Relaxed structures from a DFT study of an interstitial O2 molecule in amorphous In-Ga-Zn oxide (In:Ga:Zn = 5:1:3)

They can include metastable forms and reference structures, such as a clean host or a free molecule. Learned potentials proposed many of the starting structures, and made any amorphous part.

A periodic cell (Ga8In40O98Zn24, charge -2), relaxed in r2SCAN:
170
Lattice="12.9606 0 0 0 12.9606 0 0 0 12.9606" pbc="T T T"
O 10.468 2.191 0.121
In 11.52 0.312 0.385
O 2.118 4.766 0.439
In 2.245 6.936 0.381
Zn 8.04 11.768 0.445
O 4.511 10.306 0.641
In 6.844 3.831 0.771
Zn 11.212 3.878 0.807
O 4.92 4.992 0.84
O 6.674 7.739 0.822
O 0.473 0.948 0.855
Ga 3.753 3.526 0.877
O 8.959 9.978 0.852
O 10.54 5.75 1.103
O 6.437 12.692 1.132
O 9.874 12.416 1.317
O 5.286 2.396 1.422
Zn 0.884 11.818 1.371
O 2.795 12.586 1.484
O 11.677 9.064 1.585
O 0.668 6.709 1.745
Zn 3.034 9.503 1.73
Ga 10.454 10.605 1.918
Zn 11.724 7.061 1.994
O 3.505 7.511 2.039
Zn 1.877 1.382 2.152
O 7.998 2.523 2.207
O 12.436 3.543 2.237
Zn 5.409 11.318 2.197
In 1.136 4.685 2.301
In 5.456 6.429 2.265
Zn 9.339 1.097 2.389
O 7.296 5.189 2.361
In 7.847 8.823 2.355
O 2.778 3.12 2.475
Zn 9.242 5.608 2.548
O 1.495 10.395 2.623
O 12.019 11.397 2.739
In 6.346 1.12 2.822
O 4.016 10.232 3.34
O 6.761 10.389 3.291
O 10.97 1.353 3.406
O 9.519 10.004 3.416
O 8.863 7.279 3.459
In 12.842 9.4 3.522
O 8.125 0.222 3.669
Zn 7.496 3.755 3.715
O 6.203 7.745 3.707
In 2.857 11.963 3.652
O 4.974 12.796 3.739
O 1.227 0.539 3.793
Ga 11.593 3.024 3.785
O 10.156 4.231 3.882
In 2.654 7.096 3.908
O 11.667 7.49 3.904
O 4.36 5.58 4.064
In 4.099 3.516 4.222
O 1.464 5.411 4.176
In 11.897 12.682 4.326
O 5.98 2.623 4.415
In 8.216 11.223 4.623
In 5.288 9.367 4.694
O 1.159 8.208 4.831
In 10.034 8.487 4.872
O 12.775 2.852 5.195
In 7.513 6.942 5.192
O 11.689 9.722 5.324
O 10.191 11.885 5.337
Zn 8.549 1.022 5.357
Ga 1.113 1.469 5.433
O 2.505 2.908 5.356
O 7.57 4.815 5.354
O 3.811 8.016 5.482
O 8.02 9.138 5.535
Zn 12.627 7.064 5.576
O 3.096 12.399 5.662
In 9.669 4.648 5.824
In 5.175 12.586 5.896
In 1.123 4.45 5.979
O 12.89 0.03 6.101
O 7.309 12.546 6.11
O 10.123 0.161 6.161
In 4.466 6.105 6.295
O 9.469 6.794 6.275
O 8.644 2.592 6.364
O 12.176 5.364 6.366
O 5.438 10.481 6.47
O 4.679 4.053 6.565
In 6.549 3.094 6.701
O 1.24 10.402 6.725
O 2.382 6.155 6.832
O 6.225 7.017 6.831
In 2.127 8.487 6.805
Ga 12.467 9.876 6.96
O 5.192 1.364 7.138
O 1.832 1.442 7.197
Zn 3.536 2.477 7.167
Zn 7.208 9.666 7.225
In 1.813 12.251 7.358
O 12.935 8.107 7.45
Zn 11.499 12.848 7.671
O 9.916 4.435 7.848
O 8.684 10.661 7.889
Zn 8.014 12.446 7.96
O 1.103 4.092 8.197
O 11.576 10.908 8.172
In 11.984 4.561 8.324
In 9.539 6.526 8.438
In 9.299 2.449 8.48
O 3.54 12.051 8.529
O 3.136 8.902 8.56
O 7.2 2.899 8.722
In 4.67 10.338 8.678
O 9.624 0.389 8.754
O 10.416 8.359 8.827
O 11.773 2.557 8.899
In 2.332 5.731 8.899
O 6.361 9.166 8.887
Ga 10.042 10.134 8.9
O 0.34 12.919 8.897
In 1.032 2.006 9.036
In 6.245 7.144 8.954
O 6.364 12.211 9.046
O 4.388 6.222 9.101
In 4.782 0.613 9.213
O 3.361 2.166 9.255
O 7.833 5.881 9.362
In 12.364 7.948 9.614
O 11.251 5.986 9.676
O 1.281 7.132 9.969
In 7.378 4.023 10.501
O 0.424 9.79 10.498
Zn 9.825 12.537 10.535
O 9.395 2.962 10.56
In 2.396 8.831 10.589
O 10.072 10.605 10.681
In 0.123 11.866 10.692
Zn 3.828 3.195 10.789
O 2.7 4.846 10.764
O 4.074 10.129 10.88
Zn 6.771 11.908 10.9
In 11.462 2.565 11.025
O 5.367 4.355 11.039
Ga 4.453 5.937 10.998
O 0.701 2.506 11.055
O 11.517 0.385 11.207
O 6.099 7.198 11.168
O 5.056 0.034 11.37
O 1.956 12.545 11.464
O 12.007 7.707 11.73
O 8.345 12.854 11.739
Zn 1.075 4.334 11.758
O 9.082 7.582 11.816
Zn 8.933 9.531 11.839
In 10.669 6.176 11.876
O 3.649 7.379 11.858
O 7.072 10.277 11.874
O 12.005 4.457 12
Zn 8.767 1.761 12.1
O 7.003 2.471 12.128
In 5.42 9.004 12.166
Zn 1.7 1.309 12.29
Ga 7.511 6.812 12.324
In 3.62 11.751 12.341
O 7.991 5.054 12.353
O 3.354 2.333 12.481
In 12.733 9.319 12.702
Zn 5.648 1.18 12.81
O 12.579 11.391 12.842
O 1.827 8.993 12.904

A periodic cell (Ga8In40O98Zn24, charge -2), relaxed in HSE06:
170
Lattice="12.9606 0 0 0 12.9606 0 0 0 12.9606" pbc="T T T"
O 10.493 2.19 0.093
In 11.525 0.31 0.354
O 2.118 4.777 0.442
In 2.261 6.934 0.403
Zn 8.068 11.784 0.45
O 4.502 10.307 0.62
In 6.836 3.824 0.774
Zn 11.233 3.88 0.795
O 6.679 7.74 0.831
O 0.46 0.944 0.864
Ga 3.757 3.512 0.884
O 4.92 4.976 0.882
O 8.965 9.992 0.855
O 10.546 5.754 1.098
O 6.454 12.688 1.141
O 9.909 12.429 1.329
O 5.29 2.378 1.401
Zn 0.882 11.812 1.384
O 2.78 12.584 1.524
O 11.691 9.077 1.578
O 0.674 6.695 1.743
Zn 3.032 9.509 1.733
Ga 10.466 10.608 1.922
Zn 11.737 7.07 1.992
O 3.506 7.51 2.058
Zn 1.865 1.372 2.172
O 7.982 2.521 2.214
Zn 5.411 11.322 2.194
O 12.432 3.566 2.254
In 1.14 4.685 2.295
O 7.3 5.19 2.347
In 5.466 6.428 2.275
In 7.852 8.826 2.347
Zn 9.339 1.099 2.418
O 2.776 3.117 2.475
Zn 9.245 5.613 2.554
O 1.49 10.384 2.642
In 6.336 1.124 2.821
O 12.02 11.386 2.773
O 4.021 10.246 3.33
O 6.763 10.372 3.283
O 9.517 10.003 3.407
O 10.956 1.381 3.456
O 8.85 7.29 3.456
In 12.837 9.404 3.536
O 8.107 0.224 3.673
Zn 7.431 3.768 3.708
O 6.195 7.74 3.719
In 2.858 11.966 3.656
O 4.982 12.796 3.742
O 1.221 0.545 3.823
Ga 11.595 3.05 3.804
O 10.164 4.254 3.911
In 2.656 7.093 3.915
O 11.661 7.507 3.901
O 4.372 5.58 4.076
In 4.067 3.531 4.223
O 1.52 5.386 4.161
In 11.9 12.703 4.32
O 5.933 2.633 4.396
In 8.212 11.22 4.598
In 5.272 9.364 4.676
O 1.159 8.2 4.828
In 10.025 8.49 4.858
O 12.785 2.881 5.202
In 7.509 6.961 5.199
O 7.536 4.834 5.343
O 11.684 9.692 5.341
O 10.178 11.909 5.297
Zn 8.534 0.998 5.378
Ga 1.095 1.488 5.449
O 2.506 2.915 5.378
O 3.802 8.02 5.474
O 8.036 9.138 5.533
Zn 12.61 7.094 5.59
O 3.107 12.38 5.66
In 9.592 4.633 5.824
In 5.178 12.575 5.885
In 1.144 4.472 5.979
O 12.86 0.056 6.104
O 7.3 12.503 6.099
O 10.082 0.099 6.18
In 4.472 6.106 6.278
O 9.46 6.778 6.275
O 8.585 2.589 6.366
O 12.24 5.392 6.392
O 5.423 10.468 6.446
O 4.678 4.061 6.586
In 6.518 3.091 6.715
O 1.237 10.414 6.715
O 2.406 6.161 6.834
O 6.218 7.005 6.831
In 2.119 8.494 6.79
Ga 12.47 9.886 6.965
O 5.195 1.35 7.128
O 1.831 1.429 7.2
Zn 3.537 2.47 7.175
Zn 7.196 9.691 7.213
In 1.825 12.251 7.352
O 12.95 8.131 7.463
Zn 11.496 12.844 7.667
O 9.941 4.416 7.819
O 8.675 10.645 7.919
Zn 8.031 12.438 7.951
O 1.126 4.092 8.195
O 11.567 10.906 8.171
In 12.003 4.557 8.308
In 9.559 6.511 8.428
In 9.269 2.468 8.483
O 3.553 12.028 8.518
O 3.097 8.904 8.552
O 9.627 0.424 8.748
O 7.197 2.945 8.724
In 4.639 10.301 8.657
O 10.427 8.343 8.825
O 11.808 2.572 8.906
In 2.338 5.739 8.892
O 6.325 9.155 8.859
Ga 10.046 10.115 8.9
O 0.376 12.907 8.907
In 1.032 2.004 9.032
In 6.25 7.139 8.95
O 4.386 6.25 9.112
O 6.389 12.247 9.052
In 4.784 0.587 9.203
O 3.381 2.137 9.26
O 7.848 5.9 9.352
In 12.371 7.941 9.609
O 11.262 5.976 9.657
O 1.281 7.128 9.958
O 9.404 2.975 10.546
In 7.367 4.04 10.509
O 0.435 9.791 10.504
Zn 9.836 12.533 10.521
In 2.388 8.811 10.592
O 2.702 4.851 10.746
O 10.055 10.599 10.671
In 0.147 11.862 10.694
Zn 3.822 3.197 10.786
O 4.063 10.101 10.868
Zn 6.786 11.904 10.897
In 11.468 2.568 11.011
O 5.362 4.365 11.034
Ga 4.445 5.941 10.991
O 0.702 2.496 11.05
O 11.535 0.377 11.191
O 6.102 7.211 11.171
O 5.054 0.021 11.373
O 1.96 12.525 11.497
O 12.002 7.727 11.714
O 8.364 12.857 11.74
Zn 1.093 4.32 11.756
O 9.089 7.562 11.837
Zn 8.93 9.521 11.844
In 10.694 6.188 11.877
O 3.645 7.369 11.867
O 7.066 10.263 11.864
O 12.003 4.462 11.985
Zn 8.777 1.774 12.079
O 7.013 2.48 12.126
In 5.421 9.005 12.154
Zn 1.695 1.301 12.298
Ga 7.507 6.812 12.33
In 3.634 11.727 12.307
O 7.951 5.051 12.354
O 3.327 2.354 12.481
In 12.743 9.32 12.7
Zn 5.69 1.159 12.805
O 12.584 11.384 12.844
O 1.82 8.97 12.905
